Relaxed structures: Fm-3m PbS(110) on Cmcm CaPtO3(110)

3 cells of PbS(110) on 2 of CaPtO3(110), with [1-1-2] along [001]; the film is strained by +1.1% and +0.4% in the plane and −0.5% along its normal. The learned potential PET-MAD placed the film on the substrate, for up to three pairs of terminations. DFT then relaxed up to 6 Å on each side of the interface, with the rest of the substrate held and the rest of the film rigid, and the same atoms of each slab alone.

The strained slab of Fm-3m PbS(110) alone (33 Pb and 33 S atoms), relaxed in r2SCAN+rVV10:
66
Lattice="0 7.3569 0 -10.3379 0 0 0 0 34.56" pbc="T T F"
Pb -3.183 2.348 6.913
Pb -10.073 4.801 6.911
Pb -6.629 7.254 6.913
S -1.649 0.18 6.979
S -8.539 2.632 6.979
S -5.094 5.086 6.979
S -5.029 1.295 8.736
S -1.582 3.748 8.734
S -8.474 6.201 8.735
Pb -10.175 1.275 8.802
Pb -6.729 3.727 8.803
Pb -3.283 6.179 8.803
Pb -6.728 0.042 11.089
S -1.698 0.253 11.115
Pb -3.28 2.493 11.088
S -8.591 2.705 11.116
Pb -10.173 4.946 11.088
S -5.145 5.157 11.116
Pb -10.235 1.361 13.1
S -5.066 1.361 13.1
Pb -6.789 3.813 13.1
S -1.62 3.813 13.1
S -8.512 6.266 13.1
Pb -3.343 6.266 13.1
Pb -6.789 0.135 15.19
S -1.62 0.135 15.19
S -8.512 2.587 15.19
Pb -3.343 2.587 15.19
Pb -10.235 5.04 15.19
S -5.066 5.04 15.19
Pb -10.235 1.361 17.281
S -5.066 1.361 17.281
Pb -6.789 3.813 17.281
S -1.62 3.813 17.281
S -8.512 6.266 17.281
Pb -3.343 6.266 17.281
Pb -6.789 0.135 19.371
S -1.62 0.135 19.371
S -8.512 2.587 19.371
Pb -3.343 2.587 19.371
Pb -10.235 5.04 19.371
S -5.066 5.04 19.371
Pb -10.235 1.361 21.461
S -5.066 1.361 21.461
Pb -6.789 3.813 21.461
S -1.62 3.813 21.461
S -8.512 6.266 21.461
Pb -3.343 6.266 21.461
S -1.703 0.252 23.448
S -8.595 2.704 23.448
S -5.149 5.156 23.448
Pb -6.734 0.058 23.473
Pb -3.288 2.51 23.473
Pb -10.18 4.963 23.473
Pb -10.197 1.313 25.767
S -5.001 1.276 25.843
S -1.555 3.729 25.843
Pb -6.751 3.766 25.767
S -8.447 6.181 25.843
Pb -3.305 6.218 25.767
S -8.381 2.408 27.596
S -4.935 4.86 27.596
S -1.489 7.313 27.596
Pb -6.851 0.232 27.675
Pb -3.405 2.685 27.675
Pb -10.297 5.137 27.675

The interface (32 Ca, 96 O, 33 Pb, 32 Pt and 33 S atoms), relaxed in r2SCAN+rVV10:
226
Lattice="0 7.3569 0 -10.3379 0 0 0 0 60.48" pbc="T T F"
O -7.044 3.848 7.421
O -1.875 3.848 7.421
O -7.042 7.208 7.421
O -1.873 7.208 7.421
Ca -5.908 1.849 7.843
Ca -0.739 1.849 7.843
O -9.153 5.524 8.137
O -3.984 5.524 8.137
Pt -8.517 3.723 8.598
Pt -3.348 3.723 8.598
Pt -8.515 7.325 8.597
Pt -3.346 7.325 8.597
O -7.856 1.846 8.894
O -2.688 1.846 8.894
Ca -6.093 5.526 8.866
Ca -0.924 5.526 8.866
O -5.223 0.323 9.639
O -0.054 0.323 9.639
O -5.221 3.361 9.638
O -0.052 3.361 9.638
O -8.089 3.976 10.52
O -2.92 3.976 10.52
O -8.092 7.058 10.519
O -2.923 7.058 10.519
Ca -6.867 1.84 10.881
Ca -1.698 1.84 10.881
O -5.356 5.518 11.192
O -0.187 5.518 11.192
Pt -9.776 3.679 11.555
Pt -4.607 3.679 11.555
Pt -9.777 7.355 11.555
Pt -4.607 7.355 11.555
O -9.006 1.838 11.83
O -3.837 1.838 11.83
Ca -7.371 5.518 12.251
Ca -2.202 5.518 12.251
O -6.296 0.347 12.67
O -1.127 0.347 12.67
O -6.296 3.331 12.67
O -1.127 3.331 12.67
O -9.044 4.026 13.443
O -3.875 4.026 13.443
O -9.044 7.009 13.443
O -3.875 7.009 13.443
Ca -7.898 1.839 13.808
Ca -2.729 1.839 13.808
O -6.342 5.518 14.305
O -1.173 5.518 14.305
Pt -5.563 0 14.553
Pt -0.394 0 14.553
Pt -5.563 3.679 14.553
Pt -0.394 3.679 14.553
O -9.953 1.839 14.802
O -4.784 1.839 14.802
Ca -8.398 5.518 15.298
Ca -3.228 5.518 15.298
O -7.251 0.347 15.664
O -2.082 0.347 15.664
O -7.251 3.331 15.664
O -2.082 3.331 15.664
O -9.999 4.026 16.436
O -4.83 4.026 16.436
O -9.999 7.009 16.436
O -4.83 7.009 16.436
Ca -8.853 1.839 16.802
Ca -3.684 1.839 16.802
O -7.297 5.518 17.298
O -2.128 5.518 17.298
Pt -6.518 0 17.547
Pt -1.349 0 17.547
Pt -6.518 3.679 17.547
Pt -1.349 3.679 17.547
O -5.739 1.839 17.795
O -0.57 1.839 17.795
Ca -9.352 5.518 18.291
Ca -4.184 5.518 18.291
O -8.206 0.347 18.657
O -3.037 0.347 18.657
O -8.206 3.331 18.657
O -3.037 3.331 18.657
O -5.785 4.026 19.43
O -0.616 4.026 19.43
O -5.785 7.009 19.43
O -0.616 7.009 19.43
Ca -9.808 1.839 19.795
Ca -4.639 1.839 19.795
O -8.252 5.518 20.291
O -3.083 5.518 20.291
Pt -7.473 0 20.54
Pt -2.304 0 20.54
Pt -7.473 3.679 20.54
Pt -2.304 3.679 20.54
O -6.694 1.839 20.788
O -1.525 1.839 20.788
Ca -10.307 5.518 21.285
Ca -5.138 5.518 21.285
O -9.161 0.347 21.65
O -3.992 0.347 21.65
O -9.161 3.331 21.65
O -3.992 3.331 21.65
O -6.74 4.026 22.423
O -1.571 4.026 22.423
O -6.74 7.009 22.423
O -1.571 7.009 22.423
Ca -5.594 1.839 22.789
Ca -0.425 1.839 22.789
O -9.207 5.518 23.285
O -4.038 5.518 23.285
Pt -8.428 0 23.533
Pt -3.259 0 23.533
Pt -8.428 3.679 23.533
Pt -3.259 3.679 23.533
O -7.649 1.839 23.782
O -2.48 1.839 23.782
Ca -6.093 5.518 24.278
Ca -0.925 5.518 24.278
O -10.116 0.347 24.644
O -4.947 0.347 24.644
O -10.116 3.331 24.644
O -4.947 3.331 24.644
O -7.71 4.027 25.4
O -2.522 4.032 25.411
O -7.687 6.997 25.408
O -2.538 7.012 25.412
Ca -6.56 1.826 25.784
Ca -1.393 1.858 25.774
O -10.153 5.5 26.25
O -4.979 5.523 26.258
Pt -4.211 0.001 26.546
Pt -9.373 3.667 26.532
Pt -4.239 3.677 26.527
Pt -9.379 7.341 26.496
O -8.613 1.823 26.794
O -3.453 1.844 26.772
Ca -6.986 5.479 27.241
Ca -1.887 5.495 27.197
O -0.724 0.338 27.532
O -5.956 3.293 27.498
O -5.859 0.331 27.7
O -0.682 3.284 27.667
O -8.613 7.005 28.333
O -8.621 4.02 28.424
O -3.517 4.036 28.403
O -3.444 7.024 28.432
Ca -7.514 1.83 28.795
Ca -2.401 1.832 28.766
O -0.676 5.564 29.109
O -5.851 5.501 29.283
Pt -10.265 0.042 29.494
Pt -5.126 0.011 29.615
Pt -10.325 3.744 29.579
Pt -5.059 3.684 29.656
O -9.557 1.892 30.005
O -4.314 1.866 30.027
Ca -7.926 5.505 30.059
Ca -2.604 5.581 30.181
O -1.781 3.401 30.406
O -6.96 0.237 30.46
O -1.569 0.34 30.553
O -6.881 3.292 30.701
S -9.95 4.695 31.763
S -4.278 7.106 31.809
Pb -8.729 0.637 31.858
Pb -2.169 1.929 31.991
S -6.99 2.702 32.256
Pb -5.09 4.689 32.391
Pb -8.802 3.898 34.072
Pb -5.27 1.148 34.183
S -10.323 1.473 34.247
Pb -1.703 6.212 34.23
S -6.962 6.335 34.238
S -3.378 3.979 34.347
S -3.393 0.121 36.151
Pb -8.634 0.192 36.224
S -6.884 2.581 36.274
Pb -1.716 2.562 36.276
Pb -5.266 5.002 36.302
S -0.151 5.17 36.263
Pb -5.222 1.396 38.379
S -0.053 1.396 38.379
Pb -8.668 3.848 38.379
S -3.499 3.848 38.379
S -6.945 6.3 38.379
Pb -1.776 6.3 38.379
Pb -8.668 0.169 40.47
S -3.499 0.169 40.47
S -6.945 2.622 40.47
Pb -1.776 2.622 40.47
Pb -5.222 5.074 40.47
S -0.053 5.074 40.47
Pb -5.222 1.396 42.56
S -0.053 1.396 42.56
Pb -8.668 3.848 42.56
S -3.499 3.848 42.56
S -6.945 6.3 42.56
Pb -1.776 6.3 42.56
Pb -8.668 0.169 44.65
S -3.499 0.169 44.65
S -6.945 2.622 44.65
Pb -1.776 2.622 44.65
Pb -5.222 5.074 44.65
S -0.053 5.074 44.65
Pb -5.222 1.396 46.741
S -0.053 1.396 46.741
Pb -8.668 3.848 46.741
S -3.499 3.848 46.741
S -6.945 6.3 46.741
Pb -1.776 6.3 46.741
S -3.417 0.286 48.728
S -6.863 2.738 48.728
S -10.309 5.191 48.728
Pb -8.723 0.092 48.752
Pb -1.831 2.545 48.752
Pb -5.277 4.997 48.752
Pb -5.26 1.348 51.046
Pb -8.706 3.8 51.046
Pb -1.814 6.253 51.046
S -0.118 1.311 51.123
S -3.564 3.763 51.123
S -7.01 6.215 51.123
S -7.076 2.442 52.875
S -0.184 4.895 52.875
S -3.63 7.347 52.875
Pb -8.607 0.267 52.954
Pb -1.715 2.719 52.954
Pb -5.16 5.171 52.954
